Relaxed surfaces of HfTi7N8 (Fm-3m)

Miller indices refer to the conventional cell with roughly a = 8.6 Å. A slab's termination, or an adsorbate's site, needn't be the most stable one. Unless it was free, the lattice is the bulk crystal's, which may come from another functional.

A (100) slab (2 Hf, 16 N and 14 Ti atoms), relaxed in r2SCAN with the first 16 atoms held:
32
Lattice="6.0485 0 0 0 6.0485 0 0 0 21.4495" pbc="T T F"
N 1.536 1.536 6.206
N 4.513 1.536 6.206
N 1.536 4.513 6.206
N 4.513 4.513 6.206
Hf 0 0 6.3
Ti 3.024 0 6.399
Ti 0 3.024 6.399
Ti 3.024 3.024 6.381
N 0 0 8.423
N 3.024 0 8.388
Ti 1.512 1.512 8.388
Ti 4.536 1.512 8.388
N 0 3.024 8.388
N 3.024 3.024 8.354
Ti 1.512 4.536 8.388
Ti 4.536 4.536 8.388
Ti 0 0 10.535
Ti 3.024 0 10.487
N 1.487 1.487 10.545
N 4.562 1.487 10.545
Ti 0 3.024 10.487
Hf 3.024 3.024 10.504
N 1.487 4.562 10.545
N 4.562 4.562 10.545
Ti 1.492 1.492 12.548
Ti 4.556 1.492 12.548
Ti 1.492 4.556 12.548
Ti 4.556 4.556 12.548
N 0 0 12.72
N 3.024 0 12.675
N 0 3.024 12.675
N 3.024 3.024 12.723

A (100) slab with Cl added as an adsorbate (1 Cl, 2 Hf, 16 N and 14 Ti atoms), relaxed in r2SCAN with the first 16 atoms held:
33
Lattice="6.0485 0 0 0 6.0485 0 0 0 21.4495" pbc="T T F"
N 0 0 6.238
N 3.024 3.024 6.218
N 3.024 0 6.263
N 0 3.024 6.263
Ti 1.493 1.493 6.403
Ti 4.556 1.493 6.403
Ti 1.493 4.556 6.403
Ti 4.556 4.556 6.403
Ti 0 0 8.423
Ti 3.024 0 8.423
N 1.488 1.488 8.423
N 4.561 1.488 8.423
Ti 0 3.024 8.423
Hf 3.024 3.024 8.423
N 1.488 4.561 8.423
N 4.561 4.561 8.423
Ti 1.47 1.47 10.537
Ti 4.578 1.47 10.537
Ti 1.47 4.578 10.537
Ti 4.578 4.578 10.538
N 0 0 10.62
N 3.024 0 10.562
N 0 3.024 10.562
N 3.024 3.024 10.609
Ti 3.024 0 12.54
Ti 0 3.024 12.54
Ti 3.024 3.024 12.543
N 1.536 1.536 12.679
N 4.512 1.536 12.68
N 1.537 4.512 12.68
N 4.512 4.512 12.68
Hf 0 0 13.01
Cl 6.046 0 15.389

A (100) slab with Cl added as an adsorbate (1 Cl, 2 Hf, 16 N and 14 Ti atoms), relaxed in r2SCAN with the first 16 atoms held:
33
Lattice="6.0485 0 0 0 6.0485 0 0 0 21.4495" pbc="T T F"
N 0 0 6.238
N 3.024 3.024 6.218
N 3.024 0 6.263
N 0 3.024 6.263
Ti 1.493 1.493 6.403
Ti 4.556 1.493 6.403
Ti 1.493 4.556 6.403
Ti 4.556 4.556 6.403
Ti 0 0 8.423
Ti 3.024 0 8.423
N 1.488 1.488 8.423
N 4.561 1.488 8.423
Ti 0 3.024 8.423
Hf 3.024 3.024 8.423
N 1.488 4.561 8.423
N 4.561 4.561 8.423
Ti 1.537 1.484 10.537
Ti 4.512 1.484 10.537
Ti 1.536 4.564 10.537
Ti 4.512 4.564 10.537
N 0 0 10.615
N 3.024 0 10.596
N 0 3.024 10.566
N 3.024 3.025 10.605
Ti 0 3.024 12.524
Ti 3.024 3.024 12.572
N 1.518 1.554 12.678
N 4.531 1.554 12.678
N 1.517 4.494 12.678
N 4.531 4.494 12.678
Hf 0 6.048 12.717
Ti 3.024 0.002 12.767
Cl 3.024 0.004 15.107

A (100) slab with OH added as an adsorbate (1 H, 2 Hf, 16 N, 1 O and 14 Ti atoms), relaxed in r2SCAN with the first 16 atoms held:
34
Lattice="6.0485 0 0 0 6.0485 0 0 0 21.4495" pbc="T T F"
N 0 0 6.238
N 3.024 3.024 6.218
N 3.024 0 6.263
N 0 3.024 6.263
Ti 1.493 1.493 6.403
Ti 4.556 1.493 6.403
Ti 1.493 4.556 6.403
Ti 4.556 4.556 6.403
Ti 0 0 8.423
Ti 3.024 0 8.423
N 1.488 1.488 8.423
N 4.561 1.488 8.423
Ti 0 3.024 8.423
Hf 3.024 3.024 8.423
N 1.488 4.561 8.423
N 4.561 4.561 8.423
Ti 1.466 1.466 10.533
Ti 4.583 1.465 10.533
Ti 1.465 4.583 10.533
Ti 4.584 4.583 10.536
N 0 0 10.618
N 3.024 0 10.558
N 0 3.024 10.558
N 3.025 3.025 10.611
Ti 3.023 0.001 12.527
Ti 0.001 3.024 12.527
Ti 3.024 3.024 12.535
N 1.537 1.537 12.688
N 4.511 1.537 12.684
N 1.537 4.512 12.684
N 4.513 4.513 12.691
Hf 6.047 6.048 13.076
O 0.011 0.009 15.019
H 5.733 5.765 15.864

A (100) slab (2 Hf, 16 N and 14 Ti atoms), relaxed in r2SCAN with the first 16 atoms held:
32
Lattice="6.0485 0 0 0 6.0485 0 0 0 21.4495" pbc="T T F"
N 0 0 6.238
N 3.024 3.024 6.218
N 3.024 0 6.263
N 0 3.024 6.263
Ti 1.493 1.493 6.403
Ti 4.556 1.493 6.403
Ti 1.493 4.556 6.403
Ti 4.556 4.556 6.403
Ti 0 0 8.423
Ti 3.024 0 8.423
N 1.488 1.488 8.423
N 4.561 1.488 8.423
Ti 0 3.024 8.423
Hf 3.024 3.024 8.423
N 1.488 4.561 8.423
N 4.561 4.561 8.423
Ti 1.517 1.517 10.544
Ti 4.532 1.518 10.544
Ti 1.518 4.531 10.544
Ti 4.531 4.531 10.544
N 0 0 10.602
N 3.024 0 10.565
N 0 3.024 10.565
N 3.024 3.025 10.595
Ti 3.024 0.001 12.551
Ti 0.001 3.024 12.552
Ti 3.024 3.024 12.565
Hf 6.047 -0.001 12.682
N 1.535 1.535 12.742
N 4.513 1.537 12.742
N 1.536 4.514 12.742
N 4.512 4.512 12.742
